Relaxed structures: P21/c La2Si2O7(100) on Pnnm CaBr2(100)

1 cell of La2Si2O7(100) on 4 of CaBr2(100), with [010] along [001]; the film is strained by −0.9% and −2.7% in the plane and +1.4% along its normal. The learned potential PET-MAD placed the film on the substrate, for up to three pairs of terminations. DFT then relaxed up to 6 Å on each side of the interface, with the rest of the substrate held and the rest of the film rigid, and the same atoms of each slab alone.

The interface (48 Br, 24 Ca, 32 La, 112 O and 32 Si atoms), relaxed in r2SCAN+rVV10:
248
Lattice="8.6662 0 0 0 13.7926 0 0 0 53.76" pbc="T T F"
Br 0 2.898 6.746
Br 4.333 2.898 6.746
Br 0 9.795 6.746
Br 4.333 9.795 6.746
Ca 2.167 3.378 8.46
Ca 6.5 3.378 8.46
Ca 2.167 10.275 8.46
Ca 6.5 10.275 8.46
Br 2.165 0.948 10.02
Br 6.498 0.948 10.02
Br 2.165 7.845 10.02
Br 6.498 7.845 10.02
Br 0 4.471 10.102
Br 4.333 4.471 10.102
Br 0 11.367 10.102
Br 4.333 11.367 10.102
Ca 4.332 6.867 11.691
Ca 8.665 6.867 11.691
Ca 4.332 13.764 11.691
Ca 8.665 13.764 11.691
Br 2.167 5.697 13.185
Br 6.5 5.697 13.185
Br 2.167 12.593 13.185
Br 6.5 12.593 13.185
Br 0 2.249 13.512
Br 4.333 2.249 13.512
Br 0 9.145 13.512
Br 4.333 9.145 13.512
Ca 2.167 3.448 14.997
Ca 6.5 3.448 14.997
Ca 2.167 10.344 14.997
Ca 6.5 10.344 14.997
Br 0 4.648 16.482
Br 4.333 4.648 16.482
Br 0 11.544 16.482
Br 4.333 11.544 16.482
Br 2.167 1.2 16.81
Br 6.5 1.2 16.81
Br 2.167 8.096 16.81
Br 6.5 8.096 16.81
Ca 0 0 18.295
Ca 4.333 0 18.295
Ca 0 6.896 18.295
Ca 4.333 6.896 18.295
Br 2.167 5.697 19.78
Br 6.5 5.697 19.78
Br 2.167 12.593 19.78
Br 6.5 12.593 19.78
Br 0 2.249 20.107
Br 4.333 2.249 20.107
Br 0 9.145 20.107
Br 4.333 9.145 20.107
Ca 6.532 3.449 21.607
Ca 2.144 3.499 21.637
Ca 2.136 10.346 21.607
Ca 6.524 10.395 21.637
Br 4.409 5.006 22.623
Br 4.261 11.903 22.624
Br 8.66 5.003 22.763
Br 0.009 11.9 22.761
Br 1.944 1.724 24.118
Br 5.865 1.786 24.126
Br 6.735 8.621 24.117
Br 2.814 8.682 24.122
Ca 4.876 6.516 24.973
Ca 3.802 13.412 24.975
Ca 8.173 0.278 25.191
Ca 0.509 7.176 25.189
Br 2.407 5.162 25.539
Br 6.273 12.061 25.538
Br 7.201 5.293 26.032
Br 1.479 12.181 26.026
La 3.825 2.843 26.864
La 4.864 9.738 26.866
O 3.802 0.394 27.074
O 4.876 7.291 27.07
O 7.867 0.808 27.328
O 0.827 7.7 27.324
O 5.812 2.487 27.867
O 2.877 9.384 27.872
O 4.373 4.772 28.044
O 4.313 11.667 28.044
O 2.04 2.512 28.287
Si 4.364 6.364 28.316
O 6.653 9.404 28.285
Si 4.325 13.259 28.315
Si 6.718 1.263 28.391
Si 1.971 8.159 28.391
La 1.038 0.248 28.744
La 7.661 7.144 28.749
O 2.903 6.871 28.785
O 5.788 13.764 28.777
O 7.929 4.741 29.075
O 0.767 11.638 29.073
O 5.415 6.498 29.579
O 3.28 13.392 29.584
O 7.347 1.752 29.805
Si 2.301 2.889 29.848
O 1.328 8.643 29.799
Si 6.392 9.783 29.845
La 5.839 3.963 29.921
La 2.853 10.859 29.925
O 3.872 2.724 30.189
O 4.82 9.619 30.184
O 1.681 4.321 30.284
O 7.012 11.216 30.277
Si 0.126 4.765 30.449
Si 8.566 11.663 30.444
O 1.591 1.698 30.706
O 7.1 8.595 30.708
O 8.657 6.317 30.865
O 0.03 13.217 30.856
O 7.988 3.866 31.558
O 0.705 10.766 31.556
La 3.781 0.807 31.795
La 4.912 7.704 31.794
La 8.25 1.362 32.031
La 0.44 8.259 32.031
O 5.192 5.249 32.244
O 3.499 12.149 32.248
O 4.558 2.804 32.992
O 4.13 9.704 32.984
O 5.775 0.446 33.141
O 2.918 7.343 33.141
O 1.882 0.653 33.269
O 6.813 7.55 33.268
Si 4.385 4.349 33.352
Si 4.306 11.246 33.352
O 2.824 4.718 33.531
O 5.867 11.614 33.528
La 7.441 5.053 33.634
O 0.672 6.261 33.604
La 1.252 11.95 33.635
O 8.02 13.156 33.605
Si 2.228 6.156 33.986
Si 6.464 13.051 33.987
O 7.797 2.537 34.087
O 0.893 9.434 34.085
O 5.224 4.524 34.759
O 3.469 11.416 34.761
Si 2.132 0.91 34.857
Si 6.562 7.806 34.857
O 3.687 0.804 35.242
La 5.584 2.012 35.21
O 5.006 7.699 35.237
La 3.107 8.904 35.215
O 1.534 2.347 35.314
O 7.157 9.242 35.316
Si 8.639 2.713 35.492
Si 0.052 9.613 35.491
O 2.476 6.416 35.575
O 6.215 13.311 35.575
O 7.253 6.618 35.701
O 1.441 13.516 35.704
O 0.219 11.159 35.847
O 8.466 4.258 35.852
O 7.855 1.81 36.602
O 0.839 8.712 36.6
La 4.855 5.789 36.857
La 3.841 12.684 36.856
La 0.518 6.186 37.082
La 8.172 13.084 37.083
O 5.172 3.27 37.342
O 3.52 10.171 37.344
O 4.558 0.82 38.087
O 4.13 7.72 38.079
O 2.918 5.359 38.235
O 5.775 12.254 38.236
Si 4.385 2.365 38.447
O 6.813 5.566 38.363
Si 4.306 9.262 38.447
O 1.882 12.461 38.364
O 2.824 2.733 38.626
O 5.867 9.63 38.623
La 7.441 3.069 38.729
O 0.672 4.277 38.699
La 1.252 9.966 38.73
O 8.02 11.172 38.699
Si 2.228 4.172 39.081
Si 6.464 11.067 39.082
O 7.797 0.552 39.182
O 0.893 7.45 39.18
O 5.224 2.54 39.854
O 3.469 9.431 39.856
Si 6.562 5.821 39.952
Si 2.132 12.718 39.952
La 5.584 0.028 40.305
O 5.006 5.715 40.332
La 3.107 6.92 40.31
O 3.687 12.613 40.336
O 1.534 0.363 40.409
O 7.157 7.258 40.411
Si 8.639 0.729 40.587
Si 0.052 7.628 40.586
O 2.476 4.431 40.67
O 6.215 11.327 40.67
O 7.253 4.634 40.796
O 1.441 11.532 40.798
O 8.466 2.274 40.947
O 0.219 9.175 40.942
O 0.844 6.713 41.677
O 7.85 13.605 41.679
La 4.858 3.795 41.937
La 3.841 10.691 41.935
La 0.487 4.227 42.201
La 8.206 11.124 42.202
O 5.182 1.308 42.481
O 3.513 8.206 42.482
O 4.088 5.704 43.038
O 4.606 12.598 43.045
O 2.912 3.353 43.37
O 5.782 10.248 43.374
O 6.784 3.701 43.501
O 1.919 10.595 43.504
Si 4.429 0.318 43.552
O 0.681 2.174 43.633
Si 4.265 7.215 43.552
O 8.014 9.069 43.636
O 2.866 0.684 43.728
O 5.828 7.581 43.726
La 7.352 1.121 43.832
La 1.344 8.019 43.834
Si 2.206 2.103 44.117
Si 6.489 8.998 44.12
O 0.849 5.58 44.329
O 7.848 12.476 44.331
O 5.295 0.366 44.926
O 3.403 7.26 44.928
Si 6.55 3.969 45.099
Si 2.146 10.865 45.103
La 3.09 4.867 45.308
La 5.605 11.764 45.307
O 5.036 3.928 45.546
O 7.19 5.374 45.619
O 3.658 10.829 45.559
O 1.502 12.271 45.618
O 2.281 2.415 45.717
O 6.413 9.307 45.72
O 7.391 2.769 45.814
Si 0.09 5.716 45.789
O 1.304 9.665 45.815
Si 8.603 12.612 45.793
O 8.472 0.363 46.221
O 0.219 7.26 46.214
O 0.877 4.696 46.789
O 7.82 11.59 46.794
La 0.478 2.371 47.025
La 8.219 9.267 47.027

The strained slab of P21/c La2Si2O7(100) alone (32 La, 112 O and 32 Si atoms), relaxed in r2SCAN+rVV10:
176
Lattice="8.6662 0 0 0 13.7926 0 0 0 33.6" pbc="T T F"
La 3.842 2.721 6.881
La 4.87 9.617 6.894
O 3.451 0.392 7.051
O 5.26 7.285 7.053
O 4.592 4.736 7.62
O 4.114 11.635 7.618
O 5.741 2.35 7.902
O 2.963 9.248 7.901
O 1.915 2.689 8.031
Si 4.438 6.277 8.035
O 6.81 9.584 8.026
Si 4.271 13.175 8.034
O 8.023 1.103 8.19
O 2.871 6.623 8.156
O 0.686 7.997 8.201
O 5.839 13.519 8.155
La 1.284 0.186 8.504
La 7.425 7.08 8.504
Si 6.509 1.131 8.647
Si 2.202 8.028 8.651
O 7.761 4.705 8.867
O 0.952 11.603 8.868
O 5.18 6.41 9.502
O 3.53 13.309 9.502
Si 2.119 2.973 9.621
Si 6.596 9.867 9.615
O 3.699 2.834 9.908
La 5.692 3.953 9.93
O 5.011 9.726 9.88
La 3.019 10.851 9.932
O 1.525 4.399 10.096
O 7.185 11.294 10.094
O 6.276 1.421 10.245
Si 8.619 4.766 10.248
O 2.439 8.318 10.248
Si 0.091 11.663 10.247
O 1.472 1.73 10.433
O 7.233 8.626 10.435
O 8.421 6.281 10.742
O 0.286 13.179 10.74
O 7.862 3.777 11.317
O 0.848 10.674 11.317
La 3.864 0.853 11.578
La 4.846 7.749 11.576
La 8.167 1.298 11.844
La 0.543 8.194 11.843
O 5.186 5.268 12.087
O 3.523 12.167 12.088
O 4.567 2.813 12.824
O 4.139 9.712 12.816
O 5.784 0.455 12.973
O 2.926 7.352 12.972
O 1.891 0.662 13.1
O 6.821 7.559 13.1
Si 4.394 4.358 13.184
Si 4.314 11.255 13.184
O 2.832 4.726 13.363
O 0.681 6.27 13.436
O 5.876 11.623 13.36
O 8.029 13.165 13.436
La 7.45 5.062 13.466
La 1.261 11.959 13.467
Si 2.237 6.165 13.818
Si 6.473 13.059 13.819
O 7.806 2.545 13.918
O 0.902 9.443 13.917
O 5.233 4.532 14.591
O 3.478 11.424 14.592
Si 2.14 0.919 14.689
Si 6.571 7.814 14.688
La 5.593 2.021 15.042
La 3.115 8.912 15.047
O 3.696 0.813 15.073
O 1.543 2.356 15.146
O 5.015 7.707 15.069
O 7.166 9.251 15.148
Si 8.648 2.722 15.324
Si 0.061 9.621 15.322
O 2.485 6.424 15.407
O 6.224 13.32 15.407
O 7.262 6.627 15.533
O 1.45 13.525 15.535
O 8.475 4.267 15.684
O 0.228 11.167 15.679
O 7.864 1.819 16.433
O 0.848 8.721 16.432
La 4.864 5.797 16.689
La 3.849 12.693 16.687
La 0.527 6.195 16.914
La 8.18 13.093 16.915
O 5.18 3.279 17.174
O 3.528 10.18 17.176
O 4.567 0.829 17.919
O 4.139 7.728 17.91
O 2.926 5.367 18.067
O 5.784 12.263 18.068
O 6.821 5.575 18.195
O 1.891 12.47 18.195
Si 4.394 2.373 18.279
Si 4.314 9.27 18.279
O 2.832 2.742 18.457
O 0.681 4.285 18.531
O 5.876 9.639 18.454
O 8.029 11.18 18.531
La 7.45 3.078 18.561
La 1.261 9.974 18.562
Si 2.237 4.18 18.913
Si 6.473 11.075 18.913
O 7.806 0.561 19.013
O 0.902 7.459 19.012
O 5.233 2.548 19.686
O 3.478 9.44 19.687
Si 6.571 5.83 19.783
Si 2.14 12.727 19.784
La 5.593 0.037 20.136
La 3.115 6.928 20.142
O 1.543 0.372 20.241
O 5.015 5.723 20.164
O 7.166 7.267 20.243
O 3.696 12.621 20.168
Si 8.648 0.738 20.419
Si 0.061 7.637 20.417
O 2.485 4.44 20.502
O 6.224 11.336 20.502
O 7.262 4.643 20.628
O 1.45 11.54 20.63
O 8.475 2.283 20.779
O 0.228 9.183 20.774
O 0.853 6.722 21.508
O 7.859 13.613 21.511
La 4.867 3.804 21.768
La 3.85 10.7 21.766
La 0.496 4.236 22.032
La 8.215 11.133 22.034
O 5.19 1.316 22.312
O 3.522 8.215 22.313
O 4.096 5.713 22.87
O 4.615 12.607 22.877
O 2.92 3.362 23.202
O 5.791 10.257 23.205
O 6.793 3.709 23.332
O 1.927 10.603 23.336
Si 4.437 0.327 23.384
Si 4.274 7.224 23.384
O 0.69 2.183 23.465
O 8.023 9.078 23.468
O 2.875 0.693 23.56
O 5.837 7.589 23.558
La 7.361 1.13 23.664
La 1.352 8.028 23.666
Si 2.214 2.112 23.949
Si 6.498 9.007 23.951
O 0.858 5.589 24.16
O 7.857 12.485 24.162
O 5.304 0.375 24.758
O 3.411 7.268 24.76
Si 6.559 3.977 24.93
Si 2.154 10.874 24.935
La 3.099 4.876 25.14
La 5.613 11.773 25.138
O 5.044 3.936 25.378
O 3.667 10.838 25.391
O 1.511 12.28 25.449
O 2.29 2.423 25.549
O 7.199 5.382 25.451
O 7.399 2.777 25.646
Si 0.099 5.725 25.62
O 6.422 9.316 25.552
O 1.313 9.674 25.647
Si 8.612 12.62 25.625
O 0.227 7.269 26.046
O 8.48 0.371 26.053
O 0.886 4.705 26.62
O 7.829 11.598 26.626
La 0.487 2.38 26.857
La 8.228 9.276 26.859
